Relaxed structures from a DFT study of one Kr atom in hydrogenated amorphous silicon carbonitride (SiCN:H) with 21% H (modelled as Si46N32C26H28)

They can include metastable forms, forms that only their symmetry keeps from distorting, and reference structures, such as a clean host or a free molecule. Many lattices were held, and may come from another functional. Learned potentials proposed many of the starting structures, and made any amorphous part.

A cell of the film with one added Kr (26 C, 28 H, 1 Kr, 32 N and 46 Si atoms), relaxed in r2SCAN+rVV10:
133
Lattice="10.6766 -0.1583 -0.1676 -0.1569 11.6929 0.0446 -0.16 0.0459 11.3852" pbc="T T T"
H 2.284 1.52 0.178
Si 6.567 5.158 0.2
H 1.898 7.626 0.208
Si 3.774 9.525 0.17
C 6.729 11.175 0.186
C 3.678 11.309 0.246
H 7.485 0.367 0.434
Si 4.704 2.977 0.438
H 1.214 4.769 0.386
N 5.63 6.658 0.471
H 1.424 11.113 0.801
H 10.541 6.993 1.275
C 9.492 7.314 1.289
H 6.97 3.091 1.404
C 6.139 3.811 1.368
N 3.774 2.041 1.535
N 4.941 9.1 1.521
Si 9.37 9.131 1.456
H 9.865 0.624 1.712
Si 6.194 10.332 1.799
Si 3.959 0.353 1.959
H 8.959 6.671 1.986
Si 4.994 7.415 1.961
H 2.657 8.237 2.036
H 3.112 2.585 2.074
Si 1.045 11.166 2.21
H 2.56 6.502 2.27
H 0.506 1.858 2.416
H 5.871 4.078 2.395
C 7.777 9.538 2.397
C 0.066 0.861 2.534
C 3.138 7.392 2.541
N 0.097 9.741 2.474
H 6.274 0.874 2.627
H 6.924 6.092 2.722
C 5.657 0.01 2.939
H 3.805 4.817 3.012
H 8.097 10.359 3.073
N 2.555 11.474 3.119
C 6.278 6.781 3.283
Si 7.398 8.29 3.729
H 1.341 4.428 3.832
Si 10.4 8.989 3.869
N 3.802 5.186 3.955
Si 10.273 0.41 4.111
H 8.568 1.943 4.126
Kr 3.851 2.5 4.299
N 9.066 7.887 4.27
H 0.958 8.444 4.289
N 8.69 0.972 4.416
Si 2.964 7.702 4.399
H 1.371 2.058 4.698
Si 5.216 5.92 4.669
N 9.985 10.413 4.696
Si 2.271 5.061 4.815
Si 3.005 11.148 4.813
H 6.319 1.858 4.871
N 6.477 9.167 4.919
Si 5.955 0.432 5.029
C 3.288 9.386 5.11
N 1.777 6.678 5.218
N 0.643 1.63 5.265
N 4.393 7.243 5.254
H 7.55 6.545 5.611
Si 4.932 8.774 5.63
N 4.384 0.262 5.811
Si 8.795 7.28 5.878
N 1.771 11.174 5.979
Si 8.678 0.849 6.15
H 9.487 2.998 6.134
H 1.994 3.101 6.226
C 2.448 4.079 6.36
C 5.564 5.215 6.389
Si 9.996 9.869 6.372
H 6.517 4.686 6.541
Si 7.046 9.692 6.498
C 6.999 11.571 6.524
Si 0.875 7.139 6.623
Si 2.185 9.655 6.601
Si 1.075 0.71 6.678
N 8.825 2.488 6.722
N 9.98 6.288 6.66
N 0.661 8.86 6.652
C 10.102 -0.115 6.978
Si 4.272 3.982 7.038
C 8.582 8.827 6.957
H 7.717 5.989 7.315
C 5.588 8.839 7.364
Si 4.184 0.952 7.514
N 4.968 2.487 7.64
Si 5.591 6.862 7.705
Si 2.063 4.792 8.053
C 2.23 1.011 8.188
C 7.352 6.508 8.197
Si 7.009 0.31 8.317
C 1.476 6.521 8.274
C 2.821 9.566 8.342
Si 8.948 2.73 8.43
Si 10.26 5.996 8.424
N 3.65 4.561 8.474
Si 8.266 8.032 8.631
Si 4.639 9.804 8.619
Si 9.891 -0.08 8.771
N 9.143 4.454 8.777
C 5.078 11.598 8.79
N 7.395 1.966 8.862
N 10.154 1.613 9.094
Si 5.872 2.697 9.229
C 4.445 6.916 9.246
Si 2.641 7.783 9.206
Si 1.994 11.051 9.174
N 8.13 11.065 9.161
N 1.25 3.883 9.255
Si 1.163 2.162 9.376
Si 7.662 5.155 9.375
C 9.826 7.474 9.547
N 0.359 10.692 9.544
C 6.068 4.401 9.846
Si 4.4 5.153 9.808
C 7.323 8.385 10.254
N 4.741 9.307 10.29
Si 0.092 9.193 10.436
Si 5.576 7.825 10.458
Si 5.156 0.208 10.627
N 5.128 1.948 10.605
Si 7.794 10.153 10.601
Si 1.884 3.925 10.918
C 1.949 8.515 10.918
N 1.596 2.237 11.025
N 7.958 5.638 11.01
Si 8.638 7.191 10.997
N 3.561 4.339 11.154
N 9.42 9.789 11.254

A cell of the film with one added Kr (26 C, 28 H, 1 Kr, 32 N and 46 Si atoms), relaxed in r2SCAN+rVV10:
133
Lattice="10.6766 -0.1583 -0.1676 -0.1569 11.6929 0.0446 -0.16 0.0459 11.3852" pbc="T T T"
Si 6.542 5.167 0.2
H 1.822 7.638 0.215
Si 3.707 9.555 0.2
C 6.662 11.172 0.199
H 2.159 1.448 0.26
C 3.639 11.349 0.33
H 1.174 4.717 0.431
H 7.418 0.363 0.455
Si 4.675 2.989 0.518
N 5.603 6.665 0.47
H 1.38 11.108 0.8
H 10.471 6.981 1.282
C 9.431 7.332 1.277
H 6.966 3.1 1.369
C 6.142 3.828 1.378
Si 9.318 9.146 1.447
N 4.863 9.081 1.552
H 9.808 0.626 1.698
N 3.845 2.123 1.774
Si 6.122 10.322 1.823
Si 3.926 0.398 2.032
H 8.867 6.702 1.96
Si 4.959 7.385 1.964
H 2.577 8.029 1.983
Si 0.998 11.171 2.208
H 2.588 6.32 2.316
H 0.462 1.852 2.41
H 5.922 4.078 2.419
C 7.721 9.53 2.397
C 0.009 0.86 2.52
C 3.112 7.256 2.543
N 0.057 9.735 2.46
H 6.23 0.856 2.629
H 3.89 2.645 2.655
H 6.892 6.068 2.698
C 5.609 0.011 2.984
H 3.823 4.812 3.003
H 8.034 10.343 3.087
N 2.488 11.497 3.145
C 6.246 6.739 3.276
Kr 9.1 4.358 3.543
Si 7.356 8.263 3.718
H 1.407 4.324 3.799
Si 10.37 8.961 3.851
N 3.904 4.835 4.018
Si 10.229 0.396 4.098
H 8.494 1.896 4.089
H 0.925 8.37 4.222
N 9.027 7.873 4.261
N 8.644 0.94 4.409
Si 2.899 7.675 4.381
H 1.372 1.998 4.679
Si 5.2 5.845 4.673
N 9.972 10.391 4.68
H 6.206 1.985 4.798
Si 2.316 4.928 4.808
Si 2.929 11.18 4.822
N 6.43 9.127 4.908
Si 5.831 0.556 4.979
C 3.252 9.384 5.096
N 0.62 1.603 5.242
N 1.77 6.574 5.197
N 4.35 7.196 5.173
H 7.501 6.545 5.607
Si 4.886 8.72 5.599
N 4.227 0.496 5.713
Si 8.745 7.278 5.872
N 1.719 11.141 6.014
Si 8.599 0.836 6.135
H 9.427 2.982 6.147
H 2.076 2.976 6.201
C 2.46 3.98 6.364
C 5.529 5.233 6.424
Si 9.954 9.849 6.352
Si 6.973 9.703 6.473
C 6.881 11.601 6.496
H 6.484 4.709 6.586
N 9.922 6.271 6.646
Si 0.838 7.072 6.586
N 0.616 8.804 6.599
Si 2.134 9.611 6.583
Si 1.01 0.698 6.673
N 8.768 2.465 6.732
C 8.521 8.836 6.941
C 9.873 11.565 7.005
Si 4.258 3.976 7.055
H 7.668 6.004 7.313
C 5.518 8.833 7.35
Si 4.094 0.998 7.502
N 4.933 2.491 7.675
Si 5.546 6.861 7.723
Si 2.025 4.728 8.062
C 2.16 1.005 8.185
C 7.31 6.515 8.202
Si 6.922 0.319 8.307
C 1.422 6.47 8.257
C 2.754 9.53 8.331
Si 8.892 2.715 8.441
Si 10.207 5.99 8.41
N 3.616 4.564 8.485
Si 8.212 8.046 8.621
Si 4.568 9.801 8.622
Si 9.815 -0.088 8.756
N 9.098 4.443 8.773
C 4.986 11.606 8.785
N 7.335 1.962 8.885
N 10.101 1.595 9.111
Si 1.91 11.022 9.11
N 8.049 11.063 9.143
Si 2.581 7.758 9.208
Si 5.818 2.7 9.271
N 1.229 3.845 9.294
C 4.393 6.919 9.262
Si 1.115 2.132 9.411
Si 7.622 5.155 9.373
C 9.775 7.481 9.53
N 0.287 10.677 9.512
Si 4.355 5.151 9.829
C 6.029 4.407 9.859
C 7.265 8.395 10.244
N 4.67 9.328 10.308
Si 0.031 9.191 10.428
Si 5.516 7.842 10.467
N 5.056 1.962 10.649
Si 7.728 10.162 10.597
Si 5.083 0.221 10.651
C 1.883 8.521 10.92
N 1.602 2.202 11.048
Si 1.864 3.891 10.965
N 7.931 5.642 11.003
Si 8.588 7.202 10.982
N 3.533 4.339 11.187
N 9.362 9.806 11.243

A cell of the film with one added Kr (26 C, 28 H, 1 Kr, 32 N and 46 Si atoms), relaxed in r2SCAN+rVV10:
133
Lattice="11.1336 0.1343 0.0898 0.134 11.1444 -0.0813 0.0886 -0.0813 11.3627" pbc="T T T"
H 3.205 3.068 0.09
C 9.522 6.242 0.206
H 4.347 6.588 0.228
H 1.183 1.547 0.266
H 8.776 1.622 0.349
H 10.219 5.442 0.469
Si 7.759 5.885 0.465
C 10.94 10.124 0.517
C 4.811 10.606 0.483
Si 1.559 10.29 0.61
N 6.994 7.421 0.855
C 1.652 0.917 1.029
Si 3.518 1.013 1.012
Si 6.252 3.474 1.031
C 8.251 10.248 1.042
C 9.689 7.535 1.051
Si 6.674 11.166 1.128
Si 4.109 8.83 1.249
N 7.605 4.498 1.522
N 6.43 1.815 1.566
Si 8.029 8.531 1.635
H 4.929 5.319 1.853
Si 9.844 10.61 1.886
H 1.038 6.253 1.971
C 2.465 9.389 1.986
H 3.947 3.896 2.13
C 4.978 4.267 2.183
N 10.265 0.978 2.699
Si 0.933 1.224 2.715
Si 10.105 7.236 2.728
N 4.818 8.213 2.739
N 6.317 10.851 2.726
C 3.783 1.271 2.822
N 0.493 6.344 2.826
Si 5.573 1.245 3.021
Si 8.429 4.561 3.148
N 10.458 9.095 3.16
N 1.59 2.914 3.287
N 9.886 3.689 3.346
Si 3.261 10.682 3.31
N 8.83 6.243 3.43
Si 1.135 9.247 3.391
Si 5.872 9.438 3.455
C 7.545 8.646 3.605
C 1.501 10.973 3.844
Si 9.746 2.026 3.952
Si 5.505 4.513 4.023
N 3.014 6.125 4.072
H 10.098 9.329 4.098
H 8.143 9.435 4.074
Si 3.07 2.448 4.151
Si 0.306 3.729 4.224
Si 4.321 7.262 4.158
Si 1.367 6.536 4.271
C 5.823 6.296 4.448
Si 7.57 6.995 4.407
C 4.536 10.172 4.521
C 7.209 3.953 4.576
N 5.783 1.527 4.668
N 1.293 8.196 4.769
N 11.059 2.404 5.079
N 8.687 1.424 5.202
C 4.188 3.756 5.203
Si 7.167 2.214 5.368
Si 4.53 0.62 5.504
N 2.907 1.36 5.522
Si 2.913 5.044 5.477
C 0.943 5.142 5.465
H 5.761 6.147 5.541
Si 1.472 0.288 5.675
H 9.866 4.537 5.915
N 8.093 6.546 6.027
C 3.919 7.906 6.025
H 6.423 8.898 6.099
Si 4.996 9.367 6.104
Si 7.694 4.836 6.254
Si 2.154 8.483 6.29
Si 10.01 2.014 6.375
C 9.249 3.882 6.537
N 11.128 0.589 6.629
N 2.302 10.158 6.636
H 4.246 7.092 6.678
H 3.187 5.593 6.826
H 7.661 7.103 6.769
N 6.46 2.174 6.995
Si 5.247 3.451 7.042
H 10.064 9.24 6.952
C 5.021 10.996 7.033
Si 0.586 5.792 7.407
H 8.766 11.112 7.435
N 6.377 4.725 7.503
C 1.08 7.645 7.635
Si 6.285 0.713 7.941
Si 3.35 10.842 7.869
H 2.365 2.026 8.031
H 1.608 4.955 8.09
Si 0.358 0.657 8.174
Si 9.675 3.962 8.243
Si 10.783 8.998 8.231
N 10.279 2.188 8.28
C 7.999 0.18 8.393
N 4.342 3.115 8.481
H 1.735 7.561 8.525
C 2.105 1.111 8.566
H 3.529 3.714 8.63
N 10.314 5.527 8.595
N 3.938 9.796 9.106
N 11.134 10.555 9.052
Si 8.776 1.804 9.226
N 8.319 3.492 9.174
Si 6.904 4.487 9.272
C 9.617 8.322 9.531
N 5.647 0.858 9.586
H 2.269 1.299 9.632
Si 9.278 6.514 9.694
H 3.231 9.392 9.716
Si 8.34 9.831 9.652
N 6.682 9.235 9.944
Si 4.971 2.404 9.969
C 7.372 6.101 9.962
Si 5.289 10.378 10.058
H 3.797 7.594 10.358
Si 10.145 10.874 10.514
N 6.06 3.59 10.601
Si 6.369 7.619 10.64
H 2.26 9.778 10.717
H 0.832 7.585 10.753
C 9.548 1.496 10.858
H 10.312 2.27 11.003
Kr 1.883 4.913 11.052
N 3.844 2.168 11.21
C 4.534 7.517 11.165
Si 10.673 8.386 11.186

A cell of the film with one added Kr (26 C, 28 H, 1 Kr, 32 N and 46 Si atoms), relaxed in r2SCAN+rVV10:
133
Lattice="11.1336 0.1343 0.0898 0.134 11.1444 -0.0813 0.0886 -0.0813 11.3627" pbc="T T T"
C 9.159 1.815 0.132
H 3.042 3.243 0.132
Si 10.972 8.322 0.122
H 10 2.509 0.266
C 9.532 6.172 0.3
H 4.285 6.613 0.268
H 1.225 7.674 0.27
C 10.835 10.179 0.263
H 0.992 1.703 0.449
Si 7.736 5.939 0.424
C 4.611 10.684 0.45
Si 1.431 10.432 0.606
C 8.007 10.398 0.623
H 10.145 5.355 0.7
H 8.357 2.22 0.759
N 6.988 7.498 0.778
Si 3.348 1.142 1.033
Si 6.126 3.549 0.999
Si 6.287 0.113 1.083
Si 9.486 0.235 1.053
C 9.699 7.519 1.077
C 1.486 1.029 1.161
Si 3.978 8.875 1.218
N 6.269 1.878 1.519
N 7.489 4.556 1.481
Si 8.051 8.615 1.491
H 4.862 5.39 1.913
H 1.004 6.031 2.031
C 2.352 9.454 1.974
H 3.881 3.972 2.21
C 4.916 4.329 2.209
N 10.106 0.893 2.557
N 6.307 10.876 2.619
N 4.752 8.242 2.682
C 3.726 1.281 2.834
Si 10.121 7.183 2.779
Si 0.756 1.234 2.918
N 0.451 6.107 2.887
Si 5.511 1.247 2.999
N 9.819 3.758 3.132
Si 8.35 4.614 3.063
H 9.914 9.548 3.109
N 1.716 3.06 3.267
N 10.559 8.791 3.317
Si 3.179 10.699 3.3
N 8.785 6.243 3.38
C 7.553 8.703 3.445
Si 1.054 9.21 3.449
Si 5.842 9.46 3.354
Si 9.553 2.078 3.611
H 8.133 9.511 3.889
C 1.427 10.94 3.925
Si 0.312 3.796 4.004
Si 5.53 4.55 4.035
N 3.056 6.085 4.055
Si 4.341 7.262 4.108
Si 3.091 2.486 4.159
Si 1.403 6.472 4.281
C 5.869 6.337 4.407
Si 7.6 7.04 4.354
N 11.016 2.278 4.549
C 4.527 10.197 4.475
N 5.774 1.5 4.639
C 7.236 3.955 4.569
N 1.429 8.125 4.752
N 8.651 1.518 5.008
C 4.264 3.762 5.232
Si 7.121 2.221 5.329
Si 4.54 0.613 5.507
N 2.93 1.377 5.543
Si 2.962 5.012 5.459
C 0.989 5.053 5.467
H 5.823 6.214 5.503
Si 1.527 0.299 5.72
H 6.483 8.894 5.928
Si 10.061 2.036 5.96
N 8.187 6.494 5.958
C 4.054 7.903 5.952
Si 5.081 9.372 6.025
H 10.162 4.407 6.142
Si 7.831 4.781 6.228
Si 2.318 8.413 6.212
Kr 8.785 9.933 6.178
N 0.124 0.897 6.587
C 9.455 3.709 6.613
H 4.369 7.091 6.613
N 2.268 10.107 6.608
H 3.23 5.61 6.787
H 7.885 7.034 6.772
N 6.45 2.166 6.974
Si 5.287 3.497 7.029
H 10.341 8.262 7.032
C 5.06 10.953 7.037
Si 0.793 5.595 7.407
N 6.515 4.695 7.488
C 1.531 7.381 7.588
Si 3.328 10.779 7.842
Si 6.209 0.814 8.058
H 1.745 4.66 8.076
H 8.623 0.19 8.229
H 2.334 1.968 8.2
Si 11.234 8.572 8.159
Si 0.302 0.699 8.273
N 4.301 3.233 8.431
Si 9.844 3.754 8.39
H 2.285 7.296 8.388
H 3.437 3.774 8.457
C 2.101 0.992 8.636
N 10.486 5.379 8.602
N 11.149 10.307 8.625
C 7.843 0.511 8.929
N 10.383 2.116 8.933
N 3.809 9.672 9.058
N 8.42 3.578 9.333
Si 6.984 4.532 9.269
N 5.313 0.912 9.578
H 3.047 9.328 9.64
H 2.287 1.084 9.71
Si 8.821 1.935 9.729
C 10.461 7.999 9.728
Si 9.569 6.403 9.778
C 7.436 6.175 9.924
N 6.483 9.275 9.879
Si 10.169 9.816 9.937
Si 4.806 2.519 9.966
Si 5.059 10.389 10.032
Si 7.963 10.205 10.07
H 3.735 7.55 10.345
N 6.014 3.629 10.556
Si 6.309 7.644 10.582
H 2.273 10.039 10.748
N 3.681 2.342 11.242
C 4.469 7.521 11.156

A cell of the film with one added Kr (26 C, 28 H, 1 Kr, 32 N and 46 Si atoms), relaxed in r2SCAN+rVV10:
133
Lattice="11.1336 0.1343 0.0898 0.134 11.1444 -0.0813 0.0886 -0.0813 11.3627" pbc="T T T"
H 3.169 3.078 0.09
H 1.161 1.441 0.213
C 9.395 6.298 0.181
H 4.297 6.577 0.206
H 10.149 5.521 0.356
Si 7.654 5.892 0.445
C 10.923 10.037 0.431
C 4.802 10.591 0.441
H 8.466 1.468 0.518
Si 1.554 10.153 0.553
N 6.9 7.428 0.83
C 1.654 0.771 0.927
Si 3.502 0.977 0.959
Si 6.232 3.46 1.006
C 9.56 7.571 1.016
C 8.225 10.208 1.008
Si 6.653 11.144 1.092
Si 4.1 8.816 1.246
N 6.411 1.799 1.535
N 7.562 4.508 1.483
Si 7.943 8.521 1.625
H 4.938 5.314 1.831
H 0.886 6.082 1.786
Si 9.832 10.509 1.833
C 2.461 9.356 1.988
H 3.959 3.907 2.159
C 4.995 4.266 2.173
N 0.602 6.71 2.535
N 10.264 0.872 2.552
Si 0.931 1.09 2.634
Si 10.1 7.303 2.666
N 4.86 8.239 2.712
N 6.346 10.84 2.702
C 3.782 1.196 2.768
Si 5.559 1.216 2.979
N 1.626 2.747 3.012
N 9.874 3.644 3.06
Si 8.449 4.568 3.06
N 10.43 9.118 3.13
Si 3.237 10.643 3.302
N 8.874 6.238 3.379
Si 1.131 9.179 3.381
Si 5.884 9.447 3.453
C 7.551 8.638 3.608
Si 9.701 2.001 3.688
Si 0.37 3.637 3.869
N 3.092 6.196 3.882
C 1.469 10.913 3.86
Si 3.063 2.414 4.023
Si 5.55 4.537 4.005
Si 1.405 6.481 4.024
H 8.164 9.436 4.037
Si 4.363 7.286 4.129
H 10.057 9.373 4.054
Si 7.625 6.977 4.4
C 5.869 6.319 4.453
C 4.536 10.168 4.51
N 5.767 1.52 4.618
C 7.28 3.96 4.55
N 11.052 2.309 4.726
N 1.255 8.103 4.741
C 1.021 4.951 4.846
N 8.695 1.483 5.047
C 4.209 3.772 5.105
Si 2.848 5.017 5.202
Si 7.152 2.211 5.286
Si 4.51 0.628 5.474
N 2.895 1.387 5.463
H 5.808 6.157 5.544
Si 1.455 0.354 5.673
N 8.195 6.512 6.002
C 3.883 7.908 6.027
Si 10.056 2.116 6.069
H 10.223 4.51 6.076
H 6.397 8.878 6.121
Si 4.975 9.36 6.098
Si 7.848 4.793 6.225
Si 2.096 8.459 6.251
H 2.986 5.659 6.534
C 9.492 3.873 6.626
N 2.214 10.164 6.599
N 0.077 0.851 6.655
H 4.197 7.085 6.674
H 7.738 7.041 6.75
N 6.473 2.171 6.923
H 10.133 9.401 6.887
Si 5.295 3.476 6.975
C 4.992 11.011 7.011
N 6.474 4.711 7.436
H 8.655 0.102 7.528
Kr 1.558 3.716 7.554
Si 3.319 10.78 7.846
Si 6.276 0.743 7.913
C 1.114 7.908 7.875
Si 10.741 9.21 8.23
Si 0.347 0.889 8.338
C 8.002 0.272 8.398
Si 9.836 3.932 8.407
N 4.422 3.187 8.464
H 1.88 8.261 8.599
H 2.644 1.898 8.701
H 3.827 3.984 8.694
C 2.15 0.938 8.777
Si 0.657 6.386 8.845
N 10.431 2.341 8.857
N 10.335 5.579 8.876
N 3.944 9.719 9.059
N 11.001 10.73 9.065
N 8.341 3.566 9.195
Si 6.895 4.481 9.227
Si 8.793 1.893 9.388
H 1.816 5.668 9.416
C 9.499 8.375 9.419
N 5.601 0.863 9.55
Si 8.265 9.875 9.582
Si 9.092 6.567 9.702
H 3.234 9.413 9.724
H 2.2 0.668 9.835
C 7.253 6.122 9.932
N 6.639 9.242 9.894
Si 4.968 2.412 9.96
Si 5.259 10.375 10.011
H 0.486 7.254 10.38
H 3.717 7.599 10.359
N 6.067 3.582 10.585
Si 6.286 7.638 10.609
Si 10.018 10.907 10.562
H 2.226 9.464 10.706
C 9.296 1.461 11.093
C 4.468 7.511 11.149
Si 10.423 8.405 11.097
N 3.829 2.19 11.203
H 10.028 2.222 11.375

A cell of the film with one added Kr (26 C, 28 H, 1 Kr, 32 N and 46 Si atoms), relaxed in r2SCAN+rVV10:
133
Lattice="11.1336 0.1343 0.0898 0.134 11.1444 -0.0813 0.0886 -0.0813 11.3627" pbc="T T T"
H 9.883 2.456 0.089
H 3.186 3.023 0.093
H 4.298 6.563 0.103
H 1.207 1.37 0.176
C 9.47 6.291 0.24
H 10.246 5.54 0.427
Si 7.722 5.831 0.445
H 8.461 1.476 0.502
C 4.839 10.545 0.457
Si 1.524 10.069 0.573
C 10.874 10.113 0.568
C 1.68 0.705 0.909
N 6.884 7.323 0.873
Si 3.528 0.921 0.959
Si 6.278 3.393 0.993
C 9.548 7.55 1.094
C 8.264 9.977 1.069
Si 6.68 11.041 1.07
Si 4.114 8.774 1.242
N 6.463 1.713 1.508
N 7.601 4.448 1.496
H 4.939 5.201 1.814
H 0.885 6.14 1.843
Si 7.864 8.331 1.827
C 2.477 9.311 1.992
Si 9.87 10.496 2.007
H 3.979 3.77 2.099
C 5.006 4.151 2.145
N 10.255 0.887 2.626
Si 0.951 1.058 2.625
N 0.579 6.667 2.659
Si 10.084 7.284 2.737
N 4.852 8.21 2.723
N 6.437 10.768 2.704
C 3.82 1.141 2.762
Si 5.607 1.144 2.964
N 1.639 2.705 3.039
N 9.907 3.639 3.14
Si 8.456 4.524 3.102
N 10.436 9.111 3.227
Si 3.249 10.606 3.312
Si 1.184 9.128 3.404
N 8.85 6.196 3.475
Si 5.865 9.415 3.482
C 7.477 8.55 3.727
Si 9.73 2.008 3.768
Si 0.41 3.606 3.947
N 3.1 6.098 3.942
C 1.479 10.881 3.859
Si 3.092 2.361 4.027
Si 5.528 4.43 3.975
Si 1.443 6.428 4.114
Si 4.344 7.228 4.132
H 8.146 9.305 4.147
H 10.115 9.359 4.173
C 5.8 6.204 4.375
Si 7.516 6.865 4.441
C 7.26 3.881 4.546
C 4.542 10.135 4.528
N 5.797 1.443 4.609
N 11.088 2.285 4.803
N 1.433 8.097 4.754
C 1.048 4.894 4.979
N 8.717 1.449 5.093
C 4.216 3.68 5.107
Si 7.161 2.155 5.291
Si 2.87 4.922 5.293
Si 4.531 0.591 5.484
N 2.91 1.338 5.452
H 5.712 6.018 5.459
Si 1.446 0.338 5.681
H 10.162 4.479 6.041
Si 10.063 2.097 6.128
N 7.832 6.384 6.077
Kr 10.191 7.487 6.135
C 3.95 7.869 6.057
H 6.452 8.892 6.142
Si 5.021 9.336 6.123
Si 7.755 4.681 6.27
Si 2.18 8.465 6.321
C 9.456 3.854 6.63
H 3.084 5.502 6.645
N 2.254 10.183 6.632
H 4.257 7.046 6.71
N 11.193 0.935 6.787
H 7.253 6.843 6.778
N 6.482 2.139 6.922
Si 5.256 3.412 7.001
C 5.043 10.986 7.029
H 10.406 9.707 7.222
H 8.74 0.125 7.536
N 6.419 4.625 7.504
Si 3.344 10.878 7.841
Si 6.325 0.734 7.932
H 2.474 2.066 7.876
C 1.274 7.881 7.981
H 1.726 5.056 8.227
C 8.09 0.316 8.405
Si 0.423 0.975 8.352
Si 9.864 4.001 8.393
C 2.227 1.217 8.514
N 4.371 3.109 8.46
Si 10.977 9.255 8.495
H 3.508 3.638 8.568
Si 0.863 6.155 8.726
H 2.094 8.137 8.683
N 10.362 5.606 8.841
N 10.512 2.425 8.866
N 3.875 9.884 9.143
N 8.38 3.598 9.193
Si 6.923 4.491 9.248
N 11.234 10.845 9.264
Si 8.863 1.958 9.392
H 2.502 1.47 9.539
C 9.547 8.433 9.528
Si 8.326 9.936 9.53
N 5.676 0.861 9.576
Si 9.227 6.592 9.762
H 3.149 9.619 9.81
C 7.346 6.128 9.941
N 6.694 9.264 9.898
Si 4.98 2.401 9.953
Si 5.288 10.389 10.026
H 1.207 6.37 10.171
H 3.783 7.678 10.309
N 6.091 3.564 10.576
Si 6.345 7.618 10.623
Si 10.199 11.084 10.63
H 2.106 9.28 10.733
C 9.322 1.56 11.118
C 4.508 7.518 11.111
N 3.854 2.141 11.203
Si 9.696 8.89 11.369

A cell of the film with one added Kr (26 C, 28 H, 1 Kr, 32 N and 46 Si atoms), relaxed in r2SCAN+rVV10:
133
Lattice="11.3335 0.0023 -0.0803 0.0021 11.3326 0.0532 -0.0801 0.0533 11.3846" pbc="T T T"
C 6.982 3.19 0.141
Kr 5.74 7.354 0.22
N 0.348 1.223 0.294
H 0.043 5.25 0.333
Si 3.285 4.588 0.648
H 6.883 4.122 0.697
H 4.769 4.559 0.741
Si 10.413 4.249 0.77
H 2.695 10.928 0.819
H 8.303 5.624 1.029
C 2.597 2.925 1.051
N 7.101 0.048 1.248
N 4.915 1.446 1.332
N 9.243 1.458 1.323
Si 6.546 1.773 1.423
C 9.89 9.964 1.432
H 1.647 3.209 1.541
Si 10.912 1.514 1.703
C 8.977 5.046 1.672
Si 8.704 11.219 1.929
N 11.124 3.26 1.99
H 1.575 5.762 2.038
C 2.625 5.471 2.193
H 10.306 9.324 2.217
Si 3.736 2.2 2.317
H 9.493 5.805 2.298
H 3.174 6.396 2.422
H 6.537 8.277 2.457
H 1.97 0.639 2.835
N 7.054 2.6 2.814
N 2.975 0.785 2.899
Si 8.04 4.109 3.031
H 6.046 5.363 2.984
H 8.223 8.346 2.951
C 7.192 8.353 3.328
H 2.318 8.56 3.314
C 11.197 1.042 3.561
N 4.218 3.36 3.638
Si 10.912 2.985 3.668
C 8.304 11.274 3.74
Si 2.757 4.416 3.837
C 6.728 5.148 3.836
N 4.947 10.009 3.921
Si 7.883 1.789 4.124
Si 6.777 10.027 4.093
Si 3.774 11.329 4.246
C 9.137 3.232 4.285
N 2.51 8.527 4.316
Si 10.122 11.062 4.445
C 1.323 3.368 4.541
Si 6.919 6.96 4.548
Si 5.69 3.685 4.675
H 4.663 1.006 4.806
H 2.431 6.497 4.763
Si 4.209 8.692 4.834
N 10.866 9.447 4.856
Si 1.208 1.434 4.978
N 2.94 5.648 5.051
N 5.229 7.259 5.094
N 6.74 2.269 5.418
Si 1.328 9.314 5.436
C 2.254 11.201 5.384
N 8.322 7.269 5.632
Si 9.845 8.261 5.828
N 6.928 10.128 5.816
N 10.497 4.787 5.938
N 9.688 0.234 5.982
Si 9.018 3.954 6.02
Si 4.311 6.046 5.977
H 10.899 7.272 6
Si 0.644 3.887 6.231
N 5.145 4.563 6.161
H 10.589 5.621 6.507
C 4.077 9.301 6.535
C 0.473 2.052 6.645
Si 8.382 10.611 6.608
H 3.313 3.117 6.735
N 7.773 4.925 6.871
N 1.519 8.533 6.944
Si 5.672 10.076 7.001
Si 3.07 10.843 6.999
Si 10.194 1.467 7.074
Si 7.376 1.924 7.066
N 8.956 2.626 7.095
Si 8.402 6.474 7.224
H 1.595 5.845 7.402
C 9.152 9.132 7.394
Si 6.234 4.389 7.485
H 9.822 6.464 7.614
N 3.841 6.665 7.637
Si 3.045 8.3 7.638
N 7.707 0.327 7.696
C 1.195 4.883 7.729
C 4.633 0.072 7.822
C 3.177 2.755 7.759
H 10.093 9.401 7.944
Si 1.65 1.691 8.027
C 6.243 2.733 8.164
H 0.248 5.104 8.246
Si 4.638 1.815 8.335
C 1.774 11.181 8.312
N 6.204 9.267 8.457
N 7.732 7.046 8.699
C 10.323 0.831 8.843
Si 7.826 8.746 8.783
Si 0.123 10.78 8.848
Si 2.217 3.942 8.924
Si 8.662 0.163 9.141
N 5.6 4.947 9.108
Si 4.17 5.819 9.058
H 6.955 6.548 9.123
N 3.352 9.053 9.325
Si 4.874 10.023 9.254
H 7.114 1.658 9.539
C 1.285 2.549 9.651
Si 5.916 3.279 9.935
Si 2.136 10.198 9.924
N 4.614 2.099 10.084
C 8.464 9.857 10.146
C 7.762 1.166 10.247
Si 10.965 2.083 10.169
C 2.884 5.264 10.221
H 2.033 5.963 10.182
N 0.366 9.792 10.194
N 5.425 10.732 10.703
N 9.864 3.296 10.763
Si 7.098 10.949 11.048
C 2.765 0.08 11.146
H 10.23 7.905 11.104
Si 4.458 0.758 11.189
Si 1.868 1.716 11.231
Si 10.087 9.386 11.157
Si 8.514 2.378 11.325
